Relaxed surfaces of La2MgSi2 (P4/mbm)

Miller indices refer to the conventional cell with roughly a = 7.5 Å, c = 4.5 Å. A slab's termination, or an adsorbate's site, needn't be the most stable one. Unless it was free, the lattice is the bulk crystal's, which may come from another functional.

A (001) slab (8 La, 4 Mg and 8 Si atoms), relaxed in r2SCAN with the first 10 atoms held:
20
Lattice="7.5329 0 0 0 7.5329 0 0 0 22.3884" pbc="T T F"
Mg 0 0 6.684
Si 4.577 0.811 6.704
Si 0.811 2.955 6.704
Mg 3.766 3.766 6.684
Si 6.722 4.577 6.704
Si 2.955 6.722 6.704
La 2.409 1.358 8.819
La 6.175 2.409 8.819
La 1.358 5.124 8.819
La 5.124 6.175 8.819
Mg 0 0 11.07
Si 4.612 0.845 11.128
Si 0.845 2.921 11.128
Mg 3.766 3.766 11.07
Si 6.688 4.612 11.128
Si 2.921 6.688 11.128
La 2.386 1.38 13.182
La 6.152 2.386 13.182
La 1.38 5.147 13.182
La 5.147 6.152 13.182

A (001) slab (8 La, 4 Mg and 8 Si atoms), relaxed in r2SCAN with the first 10 atoms held:
20
Lattice="7.5329 0 0 0 7.5329 0 0 0 22.3884" pbc="T T F"
La 2.391 1.376 6.747
La 6.157 2.391 6.747
La 1.376 5.142 6.747
La 5.142 6.157 6.747
Mg 0 0 8.819
Si 4.614 0.848 8.819
Si 0.848 2.918 8.819
Mg 3.766 3.766 8.819
Si 6.685 4.614 8.819
Si 2.918 6.685 8.819
La 2.37 1.396 11.115
La 6.137 2.37 11.115
La 1.396 5.163 11.115
La 5.163 6.137 11.115
Mg 0 0 13.233
Si 4.574 0.808 13.199
Si 0.808 2.959 13.199
Mg 3.766 3.766 13.233
Si 6.725 4.574 13.199
Si 2.959 6.725 13.199

A (001) slab with S added as an adsorbate (8 La, 4 Mg, 1 S and 8 Si atoms), relaxed in r2SCAN with the first 10 atoms held:
21
Lattice="7.5329 0 0 0 7.5329 0 0 0 22.3884" pbc="T T F"
Mg 0 0 6.684
Si 4.577 0.811 6.704
Si 0.811 2.955 6.704
Mg 3.766 3.766 6.684
Si 6.722 4.577 6.704
Si 2.955 6.722 6.704
La 2.409 1.358 8.819
La 6.175 2.409 8.819
La 1.358 5.124 8.819
La 5.124 6.175 8.819
Mg 3.766 3.766 10.999
Mg 7.532 7.532 10.997
Si 4.625 0.843 11.116
Si 0.843 2.909 11.116
Si 6.689 4.625 11.118
Si 2.908 6.689 11.117
La 2.439 1.411 13.195
La 6.121 2.439 13.195
La 1.411 5.093 13.198
La 5.092 6.122 13.199
S 0 0 13.802

A (001) slab with S added as an adsorbate (8 La, 4 Mg, 1 S and 8 Si atoms), relaxed in r2SCAN with the first 10 atoms held:
21
Lattice="7.5329 0 0 0 7.5329 0 0 0 22.3884" pbc="T T F"
Mg 0 0 6.684
Si 4.577 0.811 6.704
Si 0.811 2.955 6.704
Mg 3.766 3.766 6.684
Si 6.722 4.577 6.704
Si 2.955 6.722 6.704
La 2.409 1.358 8.819
La 6.175 2.409 8.819
La 1.358 5.124 8.819
La 5.124 6.175 8.819
Mg 0.006 0.01 11.076
Si 4.615 0.848 11.076
Si 0.835 2.929 11.149
Mg 3.777 3.772 11.076
Si 6.695 4.601 11.149
Si 2.921 6.688 11.136
La 2.436 1.384 13.227
La 1.379 5.146 13.177
La 5.151 6.202 13.227
La 6.07 2.304 13.283
S 4.457 0.691 15.043
